Relaxed structures from a DFT study of gaseous GeF4(OH2); name: aquatetrafluorogermanium

They can include metastable forms and fragments. An ion may have rearranged or come apart. Learned potentials proposed many of the starting structures.

The neutral form of GeF4(OH2) (4 F, 1 Ge, 2 H and 1 O atoms, singlet), relaxed in ωB97X-D3(BJ):
8
pbc="F F F"
Ge 0.189 0.035 0.81
F 1.76 0.578 0.435
F -0.149 -1.62 0.492
F -1.09 1.162 0.586
F 0.246 -0.005 2.525
O -0.002 0.049 -1.431
H -0.231 -0.838 -1.734
H -0.723 0.638 -1.683

The cation of GeF4(OH2) (4 F, 1 Ge, 2 H and 1 O atoms, charge +1, doublet), relaxed in ωB97X-D3(BJ):
8
pbc="F F F"
Ge 0.569 -0.194 1.401
F 1.587 1.059 1.841
F 1.23 -1.728 1.505
F 0.334 0.049 -0.365
F -1 -0.064 1.982
O -1.301 0.264 -2.097
H -0.875 0.446 -2.975
H -0.545 0.167 -1.292

The anion of GeF4(OH2) (4 F, 1 Ge, 2 H and 1 O atoms, charge -1, doublet), relaxed in ωB97X-D3(BJ):
8
pbc="F F F"
Ge 0.745 0.357 1.108
F 0.195 -0.94 2.17
F 1.2 -0.786 -0.292
F 0.702 1.667 2.384
F -0.777 0.86 0.335
O -0.832 -0.468 -2.281
H -0.028 -0.78 -1.837
H -1.206 0.09 -1.588

The neutral form of GeF3(OH2) (3 F, 1 Ge, 2 H and 1 O atoms, doublet), relaxed in ωB97X-D3(BJ):
7
pbc="F F F"
Ge -0.952 0.129 -0.318
F -2.473 0.881 -0.714
F -0.73 0.577 1.35
F 0.194 1.094 -1.206
O 1.058 -1.137 0.148
H 1.192 -0.924 1.08
H 1.712 -0.62 -0.341

The cation of GeF3(OH2) (3 F, 1 Ge, 2 H and 1 O atoms, charge +1, singlet), relaxed in ωB97X-D3(BJ):
7
pbc="F F F"
Ge -0.59 0.573 -0.099
F -1.888 -0.275 -0.721
F -0.77 1.09 1.481
F 0.195 1.586 -1.173
O 0.758 -0.744 0.127
H 0.826 -1.327 0.903
H 1.469 -0.902 -0.518

The anion of GeF3(OH2) (3 F, 1 Ge, 2 H and 1 O atoms, charge -1, singlet), relaxed in ωB97X-D3(BJ):
7
pbc="F F F"
Ge -1.684 0.055 -0.618
F -1.712 1.827 -0.258
F -0.97 -0.425 1.003
F -0.054 0.094 -1.461
O 1.859 -0.607 0.571
H 1.023 -0.617 1.061
H 1.537 -0.326 -0.298
